Relaxed structures from a DFT study of Ru(chd) adsorbed on Ru(10-11)

They can include metastable forms and reference structures, such as a clean host or a free molecule. Learned potentials proposed many of the starting structures, and made any amorphous part.

A slab (C6H8Ru57), relaxed in rev-vdW-DF2 with the first 28 atoms held:
71
Lattice="9.7555 0 0 -4.8777 9.4871 0 0 0 25" pbc="T T F"
Ru 3.493 0 6
Ru 8.371 1.355 6
Ru 3.493 2.711 6
Ru -1.385 4.066 6
Ru 3.493 5.421 6
Ru -1.385 6.777 6
Ru 3.493 8.132 6
Ru 0.866 0 6.343
Ru 5.743 1.355 6.343
Ru 0.866 2.711 6.343
Ru 5.744 4.066 6.343
Ru 0.866 5.421 6.343
Ru 5.744 6.777 6.343
Ru 0.866 8.132 6.343
Ru 7.241 0 8.058
Ru 2.363 1.355 8.058
Ru 7.241 2.711 8.058
Ru 2.363 4.066 8.058
Ru -2.515 5.421 8.058
Ru 2.363 6.777 8.058
Ru -2.515 8.132 8.058
Ru 4.614 0 8.401
Ru -0.264 1.355 8.401
Ru 4.614 2.711 8.401
Ru -0.264 4.066 8.401
Ru 4.614 5.421 8.401
Ru -0.264 6.777 8.401
Ru 4.614 8.132 8.401
Ru 6.098 1.364 10.15
Ru 1.232 2.717 10.139
Ru 6.098 6.783 10.147
Ru 1.233 8.145 10.13
Ru 1.222 0.003 10.151
Ru 6.111 4.074 10.154
Ru 1.23 5.425 10.157
Ru 8.355 0.014 10.48
Ru 3.472 1.357 10.486
Ru -1.394 2.717 10.483
Ru 3.483 4.072 10.486
Ru -1.406 5.436 10.499
Ru 3.481 6.784 10.486
Ru -1.396 8.131 10.484
Ru 5.005 0 12.142
Ru 0.136 1.364 12.148
Ru 4.999 2.706 12.144
Ru 5.034 5.423 12.146
Ru 5 8.142 12.147
Ru 0.121 4.091 12.175
Ru 0.168 6.771 12.194
Ru 2.335 0.015 12.425
Ru 7.216 1.338 12.422
Ru 2.331 2.723 12.424
Ru 2.382 5.42 12.429
Ru 2.334 8.14 12.425
Ru 7.229 3.961 12.48
Ru -2.521 6.856 12.489
Ru -1.303 5.523 14.033
H -0.598 2.38 15.055
H 1.316 3.667 15.102
H 6.9 3.418 15.402
H 1.213 6.136 15.498
C -1.931 3.981 15.563
C 0.337 5.497 15.639
C -0.686 3.166 15.826
C 0.599 4.025 15.862
C -2.05 5.306 16.059
C -0.854 6.099 16.098
H 6.734 5.761 16.259
H -0.916 7.17 16.298
H -0.821 2.638 16.789
H 1.107 3.914 16.839

A slab (C6H8Ru57), relaxed in rev-vdW-DF2 with the first 28 atoms held:
71
Lattice="9.7555 0 0 -4.8777 9.4871 0 0 0 25" pbc="T T F"
Ru 3.493 0 6
Ru 8.371 1.355 6
Ru 3.493 2.711 6
Ru -1.385 4.066 6
Ru 3.493 5.421 6
Ru -1.385 6.777 6
Ru 3.493 8.132 6
Ru 0.866 0 6.343
Ru 5.743 1.355 6.343
Ru 0.866 2.711 6.343
Ru 5.744 4.066 6.343
Ru 0.866 5.421 6.343
Ru 5.744 6.777 6.343
Ru 0.866 8.132 6.343
Ru 7.241 0 8.058
Ru 2.363 1.355 8.058
Ru 7.241 2.711 8.058
Ru 2.363 4.066 8.058
Ru -2.515 5.421 8.058
Ru 2.363 6.777 8.058
Ru -2.515 8.132 8.058
Ru 4.614 0 8.401
Ru -0.264 1.355 8.401
Ru 4.614 2.711 8.401
Ru -0.264 4.066 8.401
Ru 4.614 5.421 8.401
Ru -0.264 6.777 8.401
Ru 4.614 8.132 8.401
Ru 6.11 1.363 10.145
Ru 6.109 4.073 10.124
Ru 1.208 5.428 10.146
Ru 6.085 6.787 10.148
Ru 1.236 8.132 10.122
Ru 1.228 0.008 10.166
Ru 1.229 2.718 10.178
Ru 8.361 0.007 10.487
Ru 3.476 1.35 10.478
Ru -1.395 2.714 10.495
Ru 3.474 4.076 10.475
Ru -1.402 5.422 10.482
Ru 3.465 6.774 10.494
Ru -1.407 8.14 10.479
Ru 5.008 5.413 12.137
Ru 0.12 6.81 12.129
Ru 5.009 8.12 12.14
Ru 0.165 1.335 12.186
Ru 4.961 2.737 12.164
Ru 0.113 4.113 12.179
Ru 0.147 9.462 12.175
Ru 7.201 1.373 12.439
Ru 7.183 4.066 12.414
Ru 2.357 5.493 12.41
Ru -2.551 6.766 12.419
Ru 2.338 8.143 12.418
Ru -2.452 9.364 12.504
Ru 2.346 2.819 12.561
Ru 3.874 1.335 13.968
H -0.023 1.565 14.12
H 0.029 3.933 14.126
C 1.036 2.026 14.207
C 1.081 3.475 14.251
C 1.971 1.249 15.043
H 3.904 3.766 15.241
H 2.003 5.195 15.212
H 1.677 0.221 15.284
C 1.782 4.136 15.432
C 2.969 1.89 15.839
C 3.068 3.414 15.876
H 1.062 4.136 16.274
H 3.357 1.343 16.704
H 3.322 3.732 16.901

A slab (C6H8Ru57), relaxed in rev-vdW-DF2 with the first 28 atoms held:
71
Lattice="9.7555 0 0 -4.8777 9.4871 0 0 0 25" pbc="T T F"
Ru 3.493 0 6
Ru 8.371 1.355 6
Ru 3.493 2.711 6
Ru -1.385 4.066 6
Ru 3.493 5.421 6
Ru -1.385 6.777 6
Ru 3.493 8.132 6
Ru 0.866 0 6.343
Ru 5.743 1.355 6.343
Ru 0.866 2.711 6.343
Ru 5.744 4.066 6.343
Ru 0.866 5.421 6.343
Ru 5.744 6.777 6.343
Ru 0.866 8.132 6.343
Ru 7.241 0 8.058
Ru 2.363 1.355 8.058
Ru 7.241 2.711 8.058
Ru 2.363 4.066 8.058
Ru -2.515 5.421 8.058
Ru 2.363 6.777 8.058
Ru -2.515 8.132 8.058
Ru 4.614 0 8.401
Ru -0.264 1.355 8.401
Ru 4.614 2.711 8.401
Ru -0.264 4.066 8.401
Ru 4.614 5.421 8.401
Ru -0.264 6.777 8.401
Ru 4.614 8.132 8.401
Ru 1.212 0.014 10.148
Ru 6.113 1.352 10.126
Ru 6.108 4.074 10.148
Ru 6.117 6.791 10.118
Ru 1.212 8.13 10.147
Ru 1.225 2.725 10.152
Ru 1.235 5.427 10.172
Ru 8.347 0.005 10.495
Ru 3.473 1.359 10.484
Ru 8.343 2.718 10.493
Ru 3.476 4.06 10.488
Ru -1.397 5.427 10.493
Ru 3.466 6.783 10.474
Ru -1.405 8.141 10.486
Ru 5.006 0.005 12.136
Ru 0.131 1.368 12.145
Ru 0.119 4.064 12.136
Ru 4.988 5.512 12.146
Ru 0.119 6.785 12.149
Ru 5.008 8.131 12.129
Ru 4.998 2.636 12.19
Ru 2.334 0.013 12.423
Ru 7.229 1.345 12.432
Ru -2.532 6.803 12.419
Ru 2.326 8.15 12.422
Ru 2.348 2.672 12.484
Ru 7.195 4.08 12.46
Ru 2.413 5.482 12.607
Ru 4.16 4.062 13.94
C 1.954 5.609 14.74
H 0.857 5.738 14.707
H 4.713 6.971 14.842
H 2.459 7.718 14.989
H 1.587 3.477 15.21
C 2.334 4.276 15.241
C 2.643 6.746 15.491
C 4.152 6.538 15.69
C 4.525 5.08 15.88
C 3.51 4.093 16.02
H 5.506 4.874 16.317
H 3.704 3.137 16.514
H 2.157 6.825 16.483
H 4.485 7.101 16.583

A slab (C6H8Ru57), relaxed in rev-vdW-DF2 with the first 28 atoms held:
71
Lattice="9.7555 0 0 -4.8777 9.4871 0 0 0 25" pbc="T T F"
Ru 3.493 0 6
Ru 8.371 1.355 6
Ru 3.493 2.711 6
Ru -1.385 4.066 6
Ru 3.493 5.421 6
Ru -1.385 6.777 6
Ru 3.493 8.132 6
Ru 0.866 0 6.343
Ru 5.743 1.355 6.343
Ru 0.866 2.711 6.343
Ru 5.744 4.066 6.343
Ru 0.866 5.421 6.343
Ru 5.744 6.777 6.343
Ru 0.866 8.132 6.343
Ru 7.241 0 8.058
Ru 2.363 1.355 8.058
Ru 7.241 2.711 8.058
Ru 2.363 4.066 8.058
Ru -2.515 5.421 8.058
Ru 2.363 6.777 8.058
Ru -2.515 8.132 8.058
Ru 4.614 0 8.401
Ru -0.264 1.355 8.401
Ru 4.614 2.711 8.401
Ru -0.264 4.066 8.401
Ru 4.614 5.421 8.401
Ru -0.264 6.777 8.401
Ru 4.614 8.132 8.401
Ru 1.228 0.014 10.149
Ru 6.111 1.354 10.147
Ru 6.109 4.082 10.13
Ru 1.239 8.133 10.127
Ru 1.224 2.717 10.15
Ru 1.213 5.423 10.151
Ru 6.093 6.792 10.15
Ru 8.352 0.008 10.491
Ru 3.482 1.366 10.499
Ru 8.342 2.717 10.486
Ru 3.472 4.076 10.483
Ru -1.41 5.434 10.488
Ru 3.476 6.78 10.49
Ru -1.405 8.144 10.486
Ru 0.132 1.364 12.139
Ru 0.122 4.067 12.145
Ru 5.003 5.429 12.141
Ru 0.138 6.785 12.132
Ru 5.023 8.146 12.146
Ru 4.992 2.745 12.172
Ru 0.123 9.432 12.18
Ru 7.218 4.086 12.427
Ru 2.33 5.423 12.426
Ru -2.542 6.779 12.424
Ru 2.351 8.126 12.424
Ru 7.219 1.357 12.451
Ru 2.333 2.755 12.506
Ru -2.506 9.473 12.486
Ru 4.078 1.497 14.006
H 1.146 0.173 15.119
H -2.09 8.03 15.073
H 1.752 2.578 15.434
H 0.318 8.613 15.381
C 2.491 1.782 15.57
C -0.472 9.346 15.565
C -1.851 8.795 15.836
C 1.936 0.404 15.856
C 4.784 1.137 16.041
C 3.774 2.156 16.054
H 5.828 1.397 16.225
H 4.038 3.194 16.264
H 1.434 0.431 16.842
H -1.825 8.257 16.803

A slab (C6H8Ru57), relaxed in rev-vdW-DF2 with the first 28 atoms held:
71
Lattice="9.7555 0 0 -4.8777 9.4871 0 0 0 25" pbc="T T F"
Ru 3.493 0 6
Ru 8.371 1.355 6
Ru 3.493 2.711 6
Ru -1.385 4.066 6
Ru 3.493 5.421 6
Ru -1.385 6.777 6
Ru 3.493 8.132 6
Ru 0.866 0 6.343
Ru 5.743 1.355 6.343
Ru 0.866 2.711 6.343
Ru 5.744 4.066 6.343
Ru 0.866 5.421 6.343
Ru 5.744 6.777 6.343
Ru 0.866 8.132 6.343
Ru 7.241 0 8.058
Ru 2.363 1.355 8.058
Ru 7.241 2.711 8.058
Ru 2.363 4.066 8.058
Ru -2.515 5.421 8.058
Ru 2.363 6.777 8.058
Ru -2.515 8.132 8.058
Ru 4.614 0 8.401
Ru -0.264 1.355 8.401
Ru 4.614 2.711 8.401
Ru -0.264 4.066 8.401
Ru 4.614 5.421 8.401
Ru -0.264 6.777 8.401
Ru 4.614 8.132 8.401
Ru 1.224 0.007 10.15
Ru 6.11 1.37 10.149
Ru 1.229 2.711 10.149
Ru 6.116 4.078 10.127
Ru 6.094 6.791 10.149
Ru 1.235 8.129 10.13
Ru 1.214 5.423 10.15
Ru 8.344 0.005 10.487
Ru 3.482 1.355 10.501
Ru 8.352 2.711 10.49
Ru 3.471 4.064 10.487
Ru -1.403 5.43 10.489
Ru 3.472 6.776 10.486
Ru -1.404 8.132 10.482
Ru 0.13 1.357 12.14
Ru 0.138 4.064 12.145
Ru 5.012 5.425 12.132
Ru 0.129 6.781 12.14
Ru 5.002 8.139 12.145
Ru 5 2.778 12.18
Ru 0.121 9.465 12.175
Ru 7.223 4.085 12.425
Ru 2.332 5.43 12.424
Ru -2.546 6.784 12.425
Ru 2.343 8.127 12.426
Ru 7.217 1.368 12.454
Ru 2.37 2.74 12.482
Ru -2.544 9.455 12.505
Ru 4.061 1.211 14.007
H 2.601 4.062 14.995
H 1.017 2.382 15.153
H 1.774 0.02 15.402
H 5.038 3.64 15.395
C 2.47 0.852 15.547
C 4.284 2.869 15.57
C 2.871 3.349 15.8
C 1.845 2.195 15.858
C 3.767 0.54 16.044
C 4.718 1.614 16.054
H 5.772 1.41 16.254
H -0.796 9.004 16.257
H 2.848 3.938 16.736
H 1.388 2.136 16.864

A slab (C6H8Ru57), relaxed in rev-vdW-DF2 with the first 28 atoms held:
71
Lattice="9.7555 0 0 -4.8777 9.4871 0 0 0 25" pbc="T T F"
Ru 3.493 0 6
Ru 8.371 1.355 6
Ru 3.493 2.711 6
Ru -1.385 4.066 6
Ru 3.493 5.421 6
Ru -1.385 6.777 6
Ru 3.493 8.132 6
Ru 0.866 0 6.343
Ru 5.743 1.355 6.343
Ru 0.866 2.711 6.343
Ru 5.744 4.066 6.343
Ru 0.866 5.421 6.343
Ru 5.744 6.777 6.343
Ru 0.866 8.132 6.343
Ru 7.241 0 8.058
Ru 2.363 1.355 8.058
Ru 7.241 2.711 8.058
Ru 2.363 4.066 8.058
Ru -2.515 5.421 8.058
Ru 2.363 6.777 8.058
Ru -2.515 8.132 8.058
Ru 4.614 0 8.401
Ru -0.264 1.355 8.401
Ru 4.614 2.711 8.401
Ru -0.264 4.066 8.401
Ru 4.614 5.421 8.401
Ru -0.264 6.777 8.401
Ru 4.614 8.132 8.401
Ru 1.219 0.008 10.148
Ru 1.241 2.732 10.115
Ru 6.09 4.062 10.146
Ru 1.215 5.444 10.142
Ru 6.121 6.767 10.114
Ru 1.23 8.144 10.149
Ru 6.096 1.351 10.167
Ru 8.36 0.008 10.494
Ru 3.447 1.342 10.518
Ru 8.344 2.731 10.466
Ru 3.471 4.065 10.485
Ru -1.412 5.433 10.495
Ru 3.489 6.766 10.462
Ru -1.429 8.149 10.508
Ru 5.007 0.004 12.147
Ru 0.124 4.098 12.125
Ru 5.023 5.402 12.128
Ru 0.167 6.801 12.135
Ru 4.98 7.977 12.146
Ru 0.101 1.535 12.161
Ru 5.006 2.688 12.154
Ru 2.356 2.783 12.427
Ru 7.211 4.026 12.421
Ru 2.345 5.447 12.417
Ru 7.241 1.379 12.508
Ru -2.47 6.747 12.523
Ru 2.372 8.127 12.509
Ru 2.293 0.019 12.565
Ru 4.305 9.462 13.807
H 5.046 6.44 14.618
C -2.08 8.261 14.584
H -0.995 8.409 14.604
C -2.575 6.902 14.682
C -2.906 9.4 14.855
H 2.474 0.869 15.04
H -1.795 6.179 14.954
C 5.832 6.667 15.364
C -4.23 9.203 15.475
H 5.905 5.771 16.002
H 0.343 0.58 16.094
C 5.368 7.869 16.2
H 4.326 7.718 16.525
H -3.777 7.922 17.123
